Relaxed structures: PtSi on amorphous HfSiO4

The learned potential PET-MAD made the oxide and the electrode by melting and quenching. DFT then relaxed the atoms toward forces of 0.1 eV/Å.

A periodic stack of oxide and electrode (Hf19O76Pt42Si60), relaxed in r2SCAN:
197
Lattice="10.5 0 0 0 10.5 0 0 0 27.8569" pbc="T T T"
O 7.059 2.214 0.309
O 2.475 9.224 0.325
O 7.889 7.318 0.357
Hf 9.864 8.473 0.565
Si 0.032 1.897 0.798
O 5.726 9.086 0.818
O 3.608 4.043 0.92
O 3.875 0.802 1.244
Hf 5.932 0.828 1.171
O 6.217 4.867 1.163
O 10.438 6.793 1.272
O 4.227 6.627 1.357
Si 7.058 8.304 1.352
O 8.198 9.482 1.382
O 1.496 1.691 1.477
O 8.84 4.677 1.575
Si 4.646 5.102 1.612
O 9.361 1.86 1.908
Hf 7.482 3.282 2.107
O 0.175 9.691 2.072
Hf 2.195 10.174 2.058
Hf 3.436 2.541 2.183
O 5.393 2.49 2.27
Si 9.935 5.623 2.285
O 6.874 7.513 2.739
O 7.153 0.897 2.763
O 0.667 4.886 3.025
O 2.953 8.673 3.002
Hf 8.937 0.051 3.159
O 4.319 4.725 3.208
O 9.272 6.436 3.568
O 2.869 1 3.698
O 7.329 4.056 3.92
Si 7.98 7.377 3.962
O 8.472 8.88 4.184
Si 2.964 8.073 4.509
Si 4.149 5.337 4.742
O 4.149 6.964 4.702
O 9.66 0.83 4.789
O 1.57 7.318 4.804
Hf 0.918 5.471 4.94
O 7.275 6.513 5.127
Si 3.083 0.53 5.269
O 2.733 4.762 5.26
Si 6.998 4.903 5.256
O 3.201 9.415 5.405
O 10.359 3.453 5.54
O 5.409 4.786 5.606
O 4.435 1.246 5.839
O 1.81 1.043 6.115
Hf 10.468 1.532 6.356
O 7.928 4.313 6.459
O 10.247 5.704 6.593
Si 9.534 4.28 6.718
Si 4.989 1.244 7.392
O 9.855 3.197 7.912
Si 7.6 8.947 8.186
Si 7.127 0.92 8.415
Pt 5.301 9.613 8.378
Pt 9.412 0.095 8.495
Si 4.294 2.925 8.974
Si 4.315 6.85 9.006
Pt 6.022 4.766 9.165
Pt 2.724 8.632 9.213
Si 3.523 0.326 9.346
Si 10.161 2.258 9.331
Pt 9.357 7.754 9.36
Si 1.085 10.41 9.397
Si 8.128 5.732 9.507
Pt 1.99 2.134 9.812
Pt 6.498 7.491 9.796
Pt 3.405 4.869 9.969
Si 6.688 2.661 10.088
Si 0.984 7.627 10.45
Pt 10.107 5.41 10.701
Pt 7.014 10.366 10.726
Pt 4.564 1.573 11.024
Pt 8.819 2.76 11.18
Pt 10.43 9.63 11.331
Si 1.649 3.89 11.376
Pt 4.224 7.453 11.426
Si 8.295 8.471 11.408
Si 5.419 5.264 11.454
Si 5.029 9.628 11.841
Pt 1.942 6.262 12.1
Pt 0.74 1.564 12.296
Si 8.468 4.746 12.383
Pt 7.114 6.615 12.439
Pt 6.394 3.198 12.499
Si 7.741 1.154 12.6
Pt 3.746 4.13 12.766
Pt 3.189 0.099 13.075
Pt 0.218 4.201 13.254
Pt 6.892 9.41 13.377
Si 0.89 9.916 13.498
Si 4.537 2.03 13.633
Si 2.888 8.141 13.553
Pt 9.486 8.278 13.65
Si 0.612 6.597 13.994
Pt 9.328 0.581 14.296
Pt 5.074 7.453 14.403
Si 0.431 2.248 14.57
Pt 8.696 5.593 14.623
Si 3.954 5.427 14.74
Si 4.923 9.971 14.657
Pt 6.662 1.36 14.901
Si 7.452 7.571 14.915
Pt 2.646 1.906 15.223
Pt 1.234 8.577 15.541
Pt 4.979 3.43 15.605
Si 7.261 4.092 15.757
Si 0.085 4.628 15.752
Si 9.543 9.346 15.916
Pt 2.045 5.93 16.066
Si 8.656 1.973 16.296
Si 2.235 10.488 16.526
Si 2.806 3.794 16.716
Si 5.785 7.082 16.833
Pt 4.737 0.542 16.873
Pt 3.732 8.196 16.896
Pt 0.463 2.679 16.968
Pt 9.966 6.653 16.976
Pt 7.787 8.321 17.15
Si 6.923 10.478 17.139
Pt 6.292 4.982 17.742
Pt 9.104 0.169 17.978
Si 5.533 2.53 18.062
Si 3.276 6.271 18.213
Si 0.313 8.757 18.156
Pt 7.897 2.812 18.401
Si 8.39 5.706 18.525
Si 3.524 9.885 18.602
Pt 1.357 0.407 18.695
Pt 3.871 4.033 18.818
Si 0.94 6.417 18.864
Si 1.86 2.882 19.141
Si 9.986 1.917 19.311
Pt 10.27 4.358 19.292
O 8.095 7.029 19.523
Si 7.471 7.468 20.934
O 7.314 9.069 21.048
O 6.065 6.752 21.2
O 5.199 0.528 21.521
O 3.127 5.718 21.567
O 6.314 3.639 21.671
Hf 5.074 5.185 21.704
Hf 10.416 3.114 21.756
O 8.537 6.996 22.091
O 10.322 9.043 22.091
O 7.882 1.407 22.154
O 0.639 6.563 22.357
O 2.798 10.233 22.383
Hf 6.817 10.312 22.435
Si 4.029 0.758 22.579
Si 7.394 2.921 22.622
O 8.808 3.74 22.617
Si 1.956 5.653 22.616
Si 9.921 7.572 22.611
O 0.697 1.586 22.85
O 1.401 4.113 22.777
O 3.509 2.219 22.959
Hf 1.027 10.143 23.16
O 5.059 5.487 23.632
O 4.947 0.192 23.943
O 7.561 9.186 23.995
O 6.748 2.716 24.094
O 2.424 6.073 24.119
Hf 2.059 2.751 24.317
O 9.811 7.744 24.288
O 1.845 8.797 24.596
Si 8.369 8.274 25.027
O 0.254 0.149 25.116
O 0.268 3.09 25.21
O 2.866 1.009 25.395
O 3.156 3.858 25.432
Hf 4.253 5.471 25.387
Si 4.426 0.364 25.484
Hf 1.165 6.921 25.482
O 7.805 6.904 25.589
O 8.448 1.393 25.827
Hf 6.878 2.624 26.042
Si 9.507 0.307 26.137
O 5.833 4.375 26.232
O 4.012 9.461 26.186
O 0.111 5.48 26.264
O 8.787 9.305 26.309
Hf 1.892 9.84 26.275
O 5.449 1.153 26.432
Si 10.079 3.957 26.37
O 8.42 4.118 26.433
O 2.871 6.818 26.523
O 5.417 6.798 26.706
O 0.549 8.348 26.818
Hf 7.14 5.733 27.052
O 10.375 0.542 27.566
Hf 4.108 7.902 27.745
O 0.018 3.22 27.762

A periodic stack of oxide and electrode (Hf19O76Pt42Si60), relaxed in r2SCAN:
197
Lattice="10.5 0 0 0 10.5 0 0 0 27.3322" pbc="T T T"
Hf 9.941 4.371 0.032
O 1.403 4.054 0.298
O 2.573 10.028 0.257
O 5.173 0.452 0.35
O 8.892 0.632 0.379
O 3.86 4.916 0.442
O 1.782 7.179 0.387
O 3.405 2.254 0.833
O 7.606 8.507 0.904
Si 2.817 3.812 0.981
Hf 5.801 9.106 0.992
Hf 1.225 9.007 1.202
O 9.9 2.765 1.534
Hf 8.631 6.953 1.491
Si 9.67 1.192 1.678
O 5.917 3.471 1.798
O 9.583 5.152 1.933
O 0.505 0.342 2.044
Hf 5.066 1.777 2.002
O 6.944 5.991 2.01
O 6.461 0.283 2.453
O 10.059 8.129 2.522
O 2.803 3.925 2.586
O 4.879 8.493 2.638
Si 6.456 4.67 2.794
O 8.837 1.152 3.098
O 2.541 9.628 3.119
Hf 9.611 3.788 3.478
Si 7.578 0.23 3.622
O 7.674 3.957 3.559
Si 3.813 8.776 3.76
O 4.442 1.682 3.882
O 5.263 5.031 3.857
O 8.049 9.201 3.867
O 1.064 2.473 3.99
Si 1.971 3.879 3.951
O 0.824 5.007 3.986
Si 9.534 8.534 4.048
Hf 1.33 0.439 4.119
O 3.125 7.486 4.453
O 10.471 9.691 4.652
O 9.43 7.18 4.885
O 7.037 0.946 4.951
O 4.485 9.643 5.015
O 3.08 3.965 5.109
Si 4.582 4.618 5.262
O 9.525 4.087 5.46
Hf 5.34 1.56 5.621
O 2.293 0.162 5.815
O 5.451 3.459 5.981
Hf 10.276 5.773 5.985
Si 3.069 6.958 6.008
O 4.335 5.947 6.168
O 1.677 6.273 6.333
Si 3.526 9.792 6.365
O 3.286 8.313 6.935
O 4.437 0.362 7.227
Si 7.561 10.316 7.739
Si 6.865 6.744 8.044
Pt 9.742 0.058 8.309
Pt 9.12 6.026 8.386
Si 2.52 3.268 8.458
Si 0.64 1.872 8.622
Si 5.108 0.528 8.907
Pt 0.517 8.295 8.912
Pt 7.232 1.728 9.005
Si 8.362 3.807 8.957
Pt 6.323 8.852 9.101
Pt 4.669 2.927 9.226
Si 8.674 8.353 9.339
Si 5.51 5.356 9.382
Si 0.851 6.113 9.416
Pt 3.134 5.339 9.542
Pt 0.113 3.902 9.557
Pt 1.603 0.089 9.739
Si 2.621 7.745 10.055
Pt 4.004 9.591 10.54
Si 3.302 1.507 10.586
Pt 7.357 6.671 10.65
Pt 6.808 3.937 10.819
Pt 8.596 10.47 10.825
Si 5.606 8.067 11.383
Si 7.207 1.7 11.58
Pt 9.526 8.045 11.621
Si 0.354 0.005 11.744
Si 10.394 3.422 11.82
Pt 4.902 5.819 11.798
Si 2.734 4.888 11.944
Pt 0.59 5.794 11.879
Pt 1.706 8.508 12.228
Si 8.614 5.858 12.509
Pt 5.162 0.927 12.614
Pt 3.119 2.73 12.588
Si 5.542 3.314 12.841
Pt 8.33 3.496 13.023
Si 8.18 9.667 12.954
Si 3.506 9.664 13.154
Pt 0.538 1.747 13.293
Pt 5.989 8.932 13.52
Si 5.756 6.593 13.889
Si 1.092 6.859 14.047
Pt 4.127 4.787 14.304
Pt 3.508 7.538 14.317
Pt 10.119 8.712 14.251
Pt 0.164 4.515 14.419
Pt 8.876 0.73 14.732
Pt 2.953 0.832 14.719
Si 2.166 3.259 14.756
Pt 7.72 5.806 14.836
Si 5.402 1.112 14.964
Si 7.882 8.149 14.997
Pt 6.428 3.254 15.102
Si 8.906 3.049 15.325
Si 0.609 0.158 15.468
Si 4.069 9.341 15.888
Pt 6.492 9.889 16.104
Si 3.274 6.27 16.335
Si 4.489 3.88 16.497
Si 0.625 4.071 16.765
Pt 10.316 8.576 16.978
Pt 2.639 2.537 17.094
Si 8.75 10.329 17.056
Pt 10.05 1.858 17.152
Si 7.065 6.169 17.176
Pt 2.129 10.216 17.258
Pt 5.676 1.815 17.373
Pt 8.563 4.33 17.365
Pt 1.318 6.156 17.826
Pt 3.636 8.035 17.884
Si 9.469 6.48 18.002
Pt 7.782 8.246 18.113
Pt 4.912 5.634 18.188
Si 3.796 0.838 18.46
Si 6.383 3.816 18.461
Si 2.725 4.418 18.531
Si 6.778 0.018 18.623
Si 8.129 2.067 18.644
Si 1.393 8.475 18.638
Si 5.698 7.754 19.044
Pt 4.967 9.837 19.84
O 0.99 8.796 20.253
O 0.402 0.993 20.391
O 10.388 3.63 20.975
O 4.991 2.755 21.204
O 7.94 4.766 21.16
O 10.151 6.327 21.166
Si 0.439 10.089 21.158
Si 0.642 2.28 21.425
O 2.26 2.481 21.446
Si 9.488 4.891 21.55
O 9.56 9.371 21.715
Hf 6.171 4.223 21.881
Si 3.748 2.165 22.029
Hf 0.76 7.597 22.201
O 3.884 0.555 22.254
O 4.894 5.617 22.329
O 2.801 7.906 22.36
O 1.382 9.858 22.458
O 0 1.599 22.769
O 1.529 5.866 23.107
O 9.621 4.812 23.189
O 3.87 2.932 23.464
Hf 3.565 6.437 23.471
Hf 8.72 9.335 23.515
Hf 3.269 9.673 23.463
O 7.082 10.488 23.514
O 6.793 3.855 23.688
O 7.532 7.761 23.738
O 1.259 3.424 23.913
Si 0.544 4.83 23.949
O 10.332 7.984 24
O 4.801 8.1 23.981
Hf 0.783 1.609 24.598
Si 6.252 7.777 24.727
O 2.176 0.101 24.868
O 4.755 0.284 24.913
Si 6.372 0.116 24.952
O 9.513 0.117 24.981
Si 3.632 3.407 24.981
O 3.465 5.035 25.029
O 2.433 7.435 25.167
O 6.04 6.315 25.42
Hf 6.536 4.336 25.537
O 0.336 5.329 25.469
O 2.531 2.431 25.697
O 6.574 9.119 25.681
O 7.261 1.22 25.793
O 4.987 3.095 25.84
Hf 0.461 7.415 25.919
O 9.952 2.31 26.008
Si 8.852 1.082 26.152
Hf 3.519 0.82 26.546
O 8.071 4.054 26.636
Hf 3.429 6.564 26.781
O 0.049 8.995 27.009
O 9.48 6.473 27.104
O 4.679 7.916 27.236

A periodic stack of oxide and electrode (Hf19O76Pt42Si60), relaxed in r2SCAN:
197
Lattice="10.5 0 0 0 10.5 0 0 0 27.2762" pbc="T T T"
Hf 1.161 1.66 0.27
O 3.334 4.993 0.368
O 9.767 1.488 0.532
Hf 10.418 6.178 0.72
Si 2.225 8.832 0.739
O 1.339 7.506 0.903
O 8.149 9.442 0.88
O 5.357 6.866 1.245
O 1.318 10.111 1.348
O 8.87 6.921 1.442
Si 5.155 8.469 1.35
O 3.589 8.766 1.598
O 2.203 2.215 1.884
O 7.615 2.397 1.854
O 4.765 3.187 2.002
O 0.304 4.685 1.956
Hf 4.363 5.381 1.959
Si 6.33 3.095 2.553
O 6.07 9.005 2.559
Si 3.54 2.205 2.726
O 6.484 4.734 2.709
Hf 8.207 8.426 2.651
O 4.327 0.83 2.901
Si 0.668 10.034 2.957
O 10.088 8.866 3.055
O 10.439 0.929 3.292
O 3.19 6.08 3.323
Si 0.019 4.713 3.546
Hf 8.627 1.57 3.733
O 8.905 4.51 3.762
O 7.733 10.337 3.82
O 6.398 2.276 3.942
O 7.604 6.901 3.889
O 1.961 9.755 3.859
Si 7.484 5.328 3.999
O 3.322 3.034 4.096
O 0.63 6.109 4.112
Hf 5.636 10.482 4.109
O 0.724 3.501 4.373
Si 2.184 6.264 4.612
O 4.441 9.06 4.667
Si 2.883 9.162 5.067
Si 2.159 3.467 5.179
O 6.748 4.64 5.242
O 2.354 7.658 5.375
O 8.389 2.041 5.574
O 2.48 5.008 5.6
O 5.297 1.045 5.881
Hf 6.605 2.83 6.096
O 2.809 10.195 6.291
O 2.234 2.457 6.398
Hf 3.64 1.251 7.135
O 4.82 3.22 7.194
Si 9.707 0.5 7.78
Pt 8.531 9.067 7.754
Pt 5.718 8.222 8.033
Si 5.309 4.353 8.347
Pt 7.648 4.365 8.329
Si 7.392 6.724 8.255
Si 6.716 10.372 8.37
Pt 3.887 6.292 8.726
Pt 9.766 6.75 8.66
Si 7.218 2.085 8.941
Pt 9.569 2.426 9.013
Pt 2.54 8.861 9.028
Pt 1.193 0.645 9.108
Si 1.561 6.748 9.077
Si 0.071 8.965 9.145
Pt 4.621 0.103 9.592
Pt 1.472 3.466 9.599
Si 9.812 4.728 9.991
Si 3.504 4.438 10.106
Si 4.656 8.223 10.081
Si 3.012 1.802 10.24
Pt 5.381 2.858 10.387
Pt 7.803 6.165 10.651
Pt 7.151 0.318 10.828
Si 9.42 1.227 11.07
Si 7.427 8.465 11.273
Pt 9.627 9.372 11.324
Pt 0.122 6.616 11.439
Pt 2.883 7.347 11.424
Pt 8.309 3.351 11.497
Si 1.37 4.631 11.684
Si 6.191 4.737 11.736
Pt 5.589 7.15 12.013
Si 5.074 0.575 12.089
Si 1.184 8.743 12.312
Pt 0.816 0.866 12.521
Pt 3.356 2.1 12.537
Pt 3.591 4.832 12.46
Si 10.455 3.136 12.677
Pt 3.252 9.864 13.003
Pt 6.787 1.665 13.445
Pt 8.143 8.121 13.494
Si 3.429 7.208 13.745
Si 10.375 6.381 13.847
Si 8.108 3.63 13.86
Si 9.953 9.753 14.005
Pt 5.928 4.471 14.087
Si 7.161 10.096 14.326
Pt 1.191 8.282 14.65
Pt 5.279 8.637 14.647
Si 0.71 1.785 14.767
Si 3.615 3.911 14.846
Pt 1.959 5.601 14.829
Si 6.67 6.64 14.797
Pt 10.138 3.993 14.916
Pt 3.041 1.648 15.371
Si 5.593 2.308 15.384
Si 3.075 9.774 15.384
Pt 8.996 0.73 15.532
Pt 8.882 6.481 15.708
Pt 4.421 6.141 15.775
Pt 6.656 5.089 16.757
Si 5.699 9.187 16.909
Si 2.105 6.724 16.956
Si 9.866 2.724 17.113
Pt 7.516 2.513 17.347
Si 10.179 7.555 17.415
Pt 1.619 9.105 17.361
Si 9.957 10.123 17.419
Pt 5.15 1.125 17.578
Si 3.014 2.175 17.634
Pt 3.12 4.531 17.574
Pt 0.06 5.186 17.569
Pt 7.962 8.489 17.623
Si 7.471 0.261 17.858
Pt 4.103 7.76 17.962
Si 5.264 3.614 18.114
Pt 0.956 1.353 18.336
Si 8.396 4.548 18.287
Si 6.26 6.87 18.305
Si 3.587 10.026 18.288
Si 1.317 3.655 18.804
Si 6.499 4.784 19.736
O 1.43 4.359 20.412
O 0.844 7.524 20.448
Si 0.882 5.935 20.816
O 6.316 9.168 20.99
O 9.855 5.599 21.14
O 8.998 8.831 21.056
O 3.566 10.053 21.068
O 6.478 4.316 21.441
O 0.914 9.936 21.43
O 2.216 1.843 21.531
Si 0.056 8.558 21.477
Si 4.798 9.123 21.628
O 4.372 7.579 21.739
Si 7.586 8.438 21.726
Si 2.268 0.254 21.772
Hf 8.341 4.967 22.109
O 7.422 6.848 22.051
O 1.831 5.924 22.199
O 8.837 3.09 22.428
O 3.701 4.278 22.428
Hf 1.809 3.612 22.453
O 10.444 7.868 22.953
Hf 5.4 3.622 23.137
O 4.972 9.784 23.118
O 8.454 0.512 23.168
O 6.208 1.891 23.248
Hf 3.875 6.399 23.229
O 0.291 1.708 23.344
O 7.386 8.811 23.338
Si 9.165 1.887 23.427
O 2.396 0.118 23.481
O 0.378 4.572 23.682
O 5.671 5.484 23.795
O 2.521 7.9 23.881
Hf 6.663 0.169 24.004
O 8.326 5.424 24.145
Hf 0.946 6.599 24.091
O 2.375 2.67 24.229
Si 1.535 1.279 24.312
Hf 6.961 7.043 24.296
O 4.988 7.681 24.624
O 2.684 5.524 24.717
Hf 3.704 9.243 24.822
O 8.859 2.429 24.975
O 4.725 3.299 25.136
O 4.814 0.518 25.276
Hf 9.662 4.324 25.378
O 1.164 0.735 25.737
O 7.506 0.102 25.901
O 10.494 6.169 25.887
O 7.585 7.927 25.929
Hf 2.847 4.02 26.019
Si 4.774 1.927 26.099
O 0.92 3.512 26.469
O 2.678 9.092 26.492
O 3.319 2.105 26.8
Si 7.291 9.252 26.837
O 6.068 2.108 27.008
Hf 8.093 2.122 27.047
O 8.591 4.066 26.986
O 5.68 9.147 27.228

A periodic stack of oxide and electrode (Hf19O76Pt42Si60), relaxed in r2SCAN:
197
Lattice="10.5 0 0 0 10.5 0 0 0 27.0751" pbc="T T T"
O 8.866 2.15 0.147
O 3.544 3.5 0.142
Si 10.455 2.072 0.402
O 0.404 0.515 0.55
O 9.588 6.986 0.504
O 3.253 10.396 0.612
Hf 4.565 1.769 0.722
O 6.282 2.761 0.772
O 1.503 5.057 0.915
Si 7.829 2.985 1.071
O 8.261 4.522 1.066
O 6.846 7.646 1.131
Hf 0.791 6.81 1.368
O 9.163 9.369 1.499
O 0.385 2.74 1.83
O 1.332 8.949 1.799
Si 0.035 10.08 1.829
O 3.69 5.635 1.948
O 5.765 0.488 2.005
Hf 8.251 6.25 2.031
Si 2.907 9.588 1.996
O 4.044 8.48 2.109
Hf 2.415 3.746 2.241
O 3.365 2.089 2.261
O 8.104 2.127 2.544
O 10.089 6.243 2.928
Si 6.728 1.268 3.053
O 0.013 0.35 3.226
Hf 5.685 8.547 3.261
O 2.717 10.333 3.431
O 7.4 5.166 3.471
Si 3.64 5.963 3.571
O 7.648 7.817 3.556
Hf 10.166 2.384 3.792
O 2.109 6.583 3.789
O 1.177 3.774 3.866
O 7.251 10.482 3.93
O 6.053 2.356 3.999
O 3.55 4.384 4.032
O 4.901 6.867 4.001
O 10.079 8.452 4.687
O 4.866 9.619 4.683
Si 3.577 0.06 4.814
O 9.421 4.071 4.793
Si 8.007 4.891 4.915
Hf 0.477 5.935 4.921
Si 8.549 7.937 4.904
O 1.001 1.663 5.135
O 3.862 1.587 5.238
O 9.146 0.812 5.424
O 8.693 6.373 5.433
Si 7.687 0.083 5.531
Hf 0.374 10.212 5.492
Hf 2.376 3.187 5.556
Hf 5.737 2.65 5.914
O 7.002 4.181 5.916
O 7.817 8.991 5.913
O 2.52 10.015 5.987
O 1.568 4.9 6.138
O 6.676 0.955 6.393
O 4.119 3.751 6.542
Si 0.575 7.409 7.444
Si 2.353 10.453 7.723
Pt 0.138 9.775 8.084
Si 3.894 3.628 8.217
Pt 1.874 2.161 8.282
Si 2.775 7.375 8.437
Si 0.124 3.63 8.6
Pt 2.082 5.124 8.641
Pt 4.733 6.057 8.624
Pt 9.753 5.835 8.758
Si 7.332 5.723 8.851
Pt 6.071 3.662 9
Pt 4.469 1.336 9.088
Si 9.914 1.276 9.375
Pt 3.406 9.344 9.418
Pt 8.121 10.124 9.46
Si 6.887 1.596 9.695
Si 9.178 8.004 9.668
Pt 8.714 3.414 9.938
Pt 6.761 7.731 9.998
Si 5.765 9.933 10.073
Si 2.201 4.563 10.879
Si 4.987 6.385 10.931
Si 3.138 1.946 11.048
Pt 0.876 2.642 11.032
Si 9.324 5.482 11.223
Si 2.155 8.467 11.212
Pt 6.996 5.148 11.403
Pt 9.129 1.189 11.64
Pt 4.421 3.962 11.679
Pt 10.418 7.615 11.695
Pt 4.655 8.63 11.811
Si 6.764 2.889 11.901
Pt 5.305 1.006 12.145
Pt 2.966 6.459 12.136
Si 0.129 9.937 12.193
Pt 2.462 0.029 12.415
Pt 0.538 4.933 12.785
Si 9.86 2.755 13.3
Si 8.794 8.025 13.426
Si 3.07 4.417 13.64
Si 7.158 5.569 13.722
Pt 1.678 2.46 13.766
Si 6.598 10.151 13.797
Pt 7.409 1.96 13.922
Pt 6.447 7.775 13.993
Si 4.069 7.709 14.056
Pt 9.107 10.269 14.067
Si 4.07 0.585 14.261
Si 0.994 0.226 14.451
Pt 8.716 4.238 14.784
Pt 4.96 5.435 14.808
Si 10.248 6.029 14.867
Pt 2.128 6.361 14.96
Pt 4.208 2.761 15.123
Pt 2.636 9.218 15.168
Si 6.487 3.545 15.547
Pt 10.229 2.038 15.698
Pt 9.082 7.881 15.858
Pt 5.295 9.644 15.885
Si 2.017 2.867 16.216
Si 0.888 8.147 16.492
Si 9.364 10.206 16.5
Pt 7.524 1.161 16.824
Pt 0.259 4.536 16.847
Si 3.651 6 16.753
Si 5.164 1.442 16.945
Pt 1.08 10.466 17.117
Si 7.162 9.253 17.201
Si 3.468 9.886 17.455
Si 9.061 3.019 17.626
Pt 5.235 7.445 17.63
Si 9.751 6.395 17.794
Pt 6.729 3.452 18.026
Pt 3.013 1.649 18.074
Pt 1.571 6.623 18.084
Pt 2.799 4.353 18.207
Pt 7.867 7.4 18.415
Si 0.572 1.836 18.46
Si 6.514 5.622 18.799
Si 3.208 8.071 18.924
Si 4.606 3.163 18.989
Si 4.19 6.019 19.446
O 10.419 8.529 20.094
O 8.105 9.779 20.606
O 6.441 1.286 20.685
O 4.636 3.072 20.711
Si 9.587 9.505 21.108
Si 0.563 7.634 21.328
O 0.437 6.073 21.38
Si 6.88 10.436 21.443
O 5.618 9.404 21.509
Si 5.926 2.515 21.607
O 1.455 3.605 21.566
O 10.455 0.196 21.706
O 7.136 3.547 21.89
O 1.798 8.413 21.968
O 9.714 8.291 22.333
Hf 3.062 2.894 22.364
O 2.754 0.904 22.451
O 3.753 4.767 22.751
O 7.372 0.323 22.932
Hf 0.564 4.771 22.914
O 4.595 7.282 22.85
Si 5.549 8.578 22.905
O 5.194 2.123 22.998
Hf 1.428 10.181 22.965
O 7.044 8.059 23.169
O 9.034 5.586 23.477
Si 4.577 5.827 23.576
Hf 7.63 4.099 23.692
O 9.903 3.26 23.86
O 6.044 5.304 24.009
Hf 8.686 7.479 23.955
O 1.902 3.327 24.069
O 5.062 9.625 24.079
O 1.086 6.362 24.154
O 0.727 0.873 24.435
Hf 6.437 0.924 24.602
Si 0.62 2.457 24.641
O 2.385 8.772 24.667
O 7.265 2.656 24.912
O 3.584 6.205 24.927
Si 2.163 7.163 25.006
O 9.675 8.621 25.23
O 7.412 7.323 25.772
Hf 3.899 9.656 25.775
O 4.708 0.993 25.855
O 7.351 10.266 25.958
O 0.672 2.769 26.236
O 4.952 8.222 26.466
O 2.091 7.108 26.647
Hf 8.486 8.879 26.737
Si 6.135 7.164 26.786
O 5.492 5.718 26.915
Hf 3.533 5.42 27.015
